Relaxed crystal structures

EuOsB4 (Cmmm), relaxed in r2SCAN:
{"group": "Cmmm", "cell": {"a": 7.421, "b": 9.492, "c": 3.579}, "sites": [["Eu", "4i", 0, 0.1992, 0], ["Os", "4g", 0.3204, 0, 0], ["B", "4h", 0.1286, 0, 0.5], ["B", "4j", 0, 0.4095, 0.5], ["B", "8q", 0.22, 0.3434, 0.5]]}

MgOsB4 (Cmmm), relaxed in r2SCAN:
{"group": "Cmmm", "cell": {"a": 7.183, "b": 9.169, "c": 3.454}, "sites": [["Mg", "4i", 0, 0.1995, 0], ["Os", "4g", 0.3184, 0, 0], ["B", "4h", 0.1217, 0, 0.5], ["B", "4j", 0, 0.4058, 0.5], ["B", "8q", 0.2234, 0.3402, 0.5]]}

MgOsB4 (Cmmm), relaxed in PBE:
{"group": "Cmmm", "cell": {"a": 7.2, "b": 9.19, "c": 3.473}, "sites": [["Mg", "4i", 0, 0.1997, 0], ["Os", "4g", 0.3179, 0, 0], ["B", "4h", 0.1217, 0, 0.5], ["B", "4j", 0, 0.4059, 0.5], ["B", "8q", 0.2237, 0.3403, 0.5]]}

MgBeB4 (Cmmm), relaxed in r2SCAN:
{"group": "Cmmm", "cell": {"a": 7.109, "b": 9.079, "c": 3.094}, "sites": [["Mg", "4i", 0, 0.1966, 0], ["Be", "4g", 0.3259, 0, 0], ["B", "4h", 0.125, 0, 0.5], ["B", "4j", 0, 0.4084, 0.5], ["B", "8q", 0.2232, 0.3429, 0.5]]}

ZrBeB4 (Cmmm), relaxed in PBE:
{"group": "Cmmm", "cell": {"a": 7.049, "b": 9.029, "c": 3.262}, "sites": [["Zr", "4i", 0, 0.1982, 0], ["Be", "4g", 0.3268, 0, 0], ["B", "4h", 0.1236, 0, 0.5], ["B", "4j", 0, 0.4079, 0.5], ["B", "8q", 0.2237, 0.3417, 0.5]]}

MgMnB4 (Cmmm), relaxed in PBE:
{"group": "Cmmm", "cell": {"a": 7.131, "b": 9.155, "c": 3.197}, "sites": [["Mg", "4i", 0, 0.1954, 0], ["Mn", "4g", 0.3313, 0, 0], ["B", "4h", 0.1237, 0, 0.5], ["B", "4j", 0, 0.4056, 0.5], ["B", "8q", 0.2256, 0.3414, 0.5]]}
